Relaxed crystal structures

CuAu7 (Im-3m), relaxed in r2SCAN:
{"group": "Im-3m", "cell": {"a": 6.482}, "sites": [["Cu", "2a", 0, 0, 0], ["Au", "6b", 0, 0.5, 0.5], ["Au", "8c", 0.25, 0.25, 0.25]]}

LiAu7 (Im-3m), relaxed in r2SCAN:
{"group": "Im-3m", "cell": {"a": 6.512}, "sites": [["Li", "2a", 0, 0, 0], ["Au", "6b", 0, 0.5, 0.5], ["Au", "8c", 0.25, 0.25, 0.25]]}

CuAu7 (I4/mmm), relaxed in r2SCAN:
{"group": "I4/mmm", "cell": {"a": 6.813, "c": 5.892}, "sites": [["Cu", "2a", 0, 0, 0], ["Au", "2b", 0, 0, 0.5], ["Au", "4c", 0, 0.5, 0], ["Au", "8f", 0.25, 0.25, 0.25]]}

CuAu7 (R3), relaxed in r2SCAN:
{"group": "R3", "cell": {"a": 9.164, "c": 5.671}, "sites": [["Cu", "3a", 0, 0, 0], ["Au", "3a", 0, 0, 0.5031], ["Au", "9b", 0.179, 0.8749, 0.2426], ["Au", "9b", 0.6887, 0.8719, 0.747]]}

CuAu7 (R3m), relaxed in r2SCAN:
{"group": "R3m", "cell": {"a": 9.193, "c": 5.596}, "sites": [["Cu", "3a", 0, 0, 0], ["Au", "3a", 0, 0, 0.5024], ["Au", "9b", 0.1557, 0.8443, 0.2596], ["Au", "9b", 0.8251, 0.1749, 0.0948]]}

CuAu7 (C2/m), relaxed in r2SCAN:
{"group": "C2/m", "cell": {"a": 5.618, "b": 9.679, "c": 5.024, "beta": 92.54}, "sites": [["Cu", "2a", 0, 0, 0], ["Au", "2b", 0, 0.5, 0], ["Au", "4i", 0.2462, 0, 0.4796], ["Au", "8j", 0.38, 0.2598, 0.2455]]}

Au7Be (C2/m), relaxed in r2SCAN:
{"group": "C2/m", "cell": {"a": 5.677, "b": 8.92, "c": 5.356, "beta": 100.82}, "sites": [["Be", "2a", 0, 0, 0], ["Au", "2b", 0, 0.5, 0], ["Au", "4i", 0.2537, 0, 0.4207], ["Au", "8j", 0.3895, 0.2868, 0.2354]]}

CuAu7 (C2/m), relaxed in r2SCAN:
{"group": "C2/m", "cell": {"a": 5.631, "b": 9.668, "c": 5.641, "beta": 117.2}, "sites": [["Cu", "2a", 0, 0, 0], ["Au", "2b", 0, 0.5, 0], ["Au", "2c", 0, 0, 0.5], ["Au", "2d", 0, 0.5, 0.5], ["Au", "8j", 0.242, 0.2434, 0.2456]]}
